Relaxed structures: Zr6C3N2

Films of Zr6C3N2 with (110) faces were cut to different thicknesses. Each has the bulk's composition, and bare surfaces. Indices refer to the conventional cell of the ordered crystal (C2/m). The in-plane lattice was held at the bulk's, and all atoms relaxed.

Zr6C3N2 (C2/m), relaxed in r2SCAN+D3(BJ):
{"group": "C2/m", "cell": {"a": 5.714, "b": 9.875, "c": 5.678, "beta": 109.62}, "sites": [["C", "2a", 0, 0, 0], ["C", "4g", 0, 0.3325, 0], ["N", "4h", 0, 0.167, 0.5], ["Zr", "4i", 0.2389, 0, 0.7621], ["Zr", "8j", 0.2403, 0.1745, 0.247]]}

The (110) surface of Zr6C3N2 (C2/m), 4.7 Å film, relaxed in r2SCAN:
11
Lattice="5.7006 0.0001 0 -0.9631 5.644 0 0 0 16.905" pbc="T T F"
Zr 2.782 3.559 6.642
C 3.659 5.466 6.953
Zr -0.142 1.911 7.307
N 1.062 3.996 7.809
Zr 2.803 0.462 8.191
C 3.774 2.586 8.453
Zr 4.746 4.711 8.714
N 0.786 1.176 9.096
Zr 1.99 3.261 9.598
C 2.926 5.351 9.952
Zr 4.767 1.614 10.263

The (110) surface of Zr6C3N2 (C2/m), 4.7 Å film, relaxed in PBEsol:
11
Lattice="5.6522 -0.0001 0 -0.9551 5.5966 0 0 0 16.905" pbc="T T F"
Zr 2.768 3.521 6.655
C 3.63 5.43 6.953
Zr -0.132 1.909 7.328
N 1.045 3.958 7.788
Zr 2.776 0.455 8.192
C 3.742 2.565 8.453
Zr 4.709 4.674 8.713
N 0.787 1.172 9.117
Zr 1.964 3.22 9.577
C 2.899 5.296 9.952
Zr 4.717 1.608 10.25

The (110) surface of Zr6C3N2 (C2/m), 4.7 Å film, relaxed in r2SCAN+D3(BJ):
11
Lattice="5.6772 -0.0003 0 -0.9595 5.6243 0 0 0 16.905" pbc="T T F"
Zr 2.772 3.542 6.638
C 3.648 5.446 6.951
Zr -0.137 1.907 7.305
N 1.054 3.979 7.804
Zr 2.79 0.46 8.186
C 3.759 2.577 8.453
Zr 4.727 4.694 8.719
N 0.785 1.175 9.101
Zr 1.977 3.248 9.6
C 2.909 5.333 9.954
Zr 4.745 1.613 10.267

The (110) surface of Zr6C3N2 (C2/m), 14.1 Å film, relaxed in r2SCAN:
33
Lattice="5.7006 0.0001 0 -0.9631 5.644 0 0 0 26.3137" pbc="T T F"
Zr 2.736 3.547 6.594
C 3.677 5.452 6.936
Zr -0.056 1.89 7.385
N 1.012 3.996 7.638
Zr 2.837 0.446 8.083
C 3.791 2.608 8.344
Zr 4.747 4.692 8.677
N 0.89 1.15 9.162
Zr 1.975 3.213 9.598
C 2.814 5.341 9.999
Zr 4.702 1.69 10.381
Zr 1.86 0.421 11.182
C 2.814 2.42 11.586
Zr 3.667 4.564 12.029
N -0.037 0.977 12.364
Zr 0.905 3.035 12.851
C 1.848 5.173 13.157
Zr 3.754 1.667 13.462
N 4.695 3.725 13.949
Zr 0.992 0.138 14.284
C 1.845 2.282 14.727
Zr 2.799 4.281 15.132
Zr -0.043 3.012 15.933
C 0.882 5.005 16.315
Zr 2.684 1.489 16.716
N 3.769 3.552 17.151
Zr 5.613 0.009 17.636
C 0.868 2.094 17.969
Zr 1.822 4.256 18.231
N 3.647 0.705 18.676
Zr 4.715 2.812 18.929
C 0.018 4.894 19.378
Zr 1.923 1.155 19.72

The (110) surface of Zr6C3N2 (C2/m), 14.1 Å film, relaxed in PBEsol:
33
Lattice="5.6522 -0.0001 0 -0.9551 5.5966 0 0 0 26.3137" pbc="T T F"
Zr 2.728 3.515 6.646
C 3.645 5.414 6.976
Zr -0.061 1.888 7.434
N 0.999 3.963 7.668
Zr 2.805 0.438 8.137
C 3.753 2.582 8.395
Zr 4.707 4.657 8.724
N 0.884 1.139 9.204
Zr 1.952 3.182 9.625
C 2.791 5.293 10.025
Zr 4.666 1.68 10.403
Zr 1.84 0.415 11.198
C 2.789 2.4 11.601
Zr 3.64 4.524 12.039
N -0.036 0.969 12.372
Zr 0.894 3.01 12.851
C 1.832 5.129 13.157
Zr 3.725 1.652 13.463
N 4.655 3.693 13.941
Zr 0.979 0.138 14.275
C 1.831 2.262 14.713
Zr 2.779 4.247 15.115
Zr -0.047 2.983 15.911
C 0.873 4.966 16.289
Zr 2.667 1.48 16.689
N 3.735 3.523 17.11
Zr 5.565 0.005 17.59
C 0.866 2.08 17.919
Zr 1.814 4.224 18.176
N 3.62 0.699 18.645
Zr 4.68 2.774 18.879
C 0.019 4.845 19.337
Zr 1.891 1.147 19.668

The (110) surface of Zr6C3N2 (C2/m), 14.1 Å film, relaxed in r2SCAN+D3(BJ):
33
Lattice="5.6772 -0.0003 0 -0.9595 5.6243 0 0 0 26.3137" pbc="T T F"
Zr 2.727 3.53 6.603
C 3.665 5.433 6.946
Zr -0.054 1.884 7.394
N 1.006 3.982 7.648
Zr 2.823 0.444 8.095
C 3.774 2.597 8.358
Zr 4.727 4.675 8.695
N 0.887 1.146 9.174
Zr 1.963 3.201 9.609
C 2.803 5.322 10.008
Zr 4.685 1.688 10.389
Zr 1.852 0.415 11.188
C 2.802 2.411 11.591
Zr 3.655 4.546 12.031
N -0.036 0.973 12.367
Zr 0.9 3.025 12.849
C 1.84 5.155 13.157
Zr 3.739 1.66 13.465
N 4.676 3.712 13.947
Zr 0.984 0.139 14.282
C 1.837 2.274 14.723
Zr 2.788 4.27 15.126
Zr -0.045 2.997 15.924
C 0.877 4.987 16.306
Zr 2.677 1.484 16.705
N 3.753 3.539 17.139
Zr 5.59 0.009 17.619
C 0.865 2.088 17.956
Zr 1.816 4.241 18.219
N 3.633 0.703 18.666
Zr 4.694 2.801 18.92
C 0.015 4.876 19.367
Zr 1.912 1.154 19.71
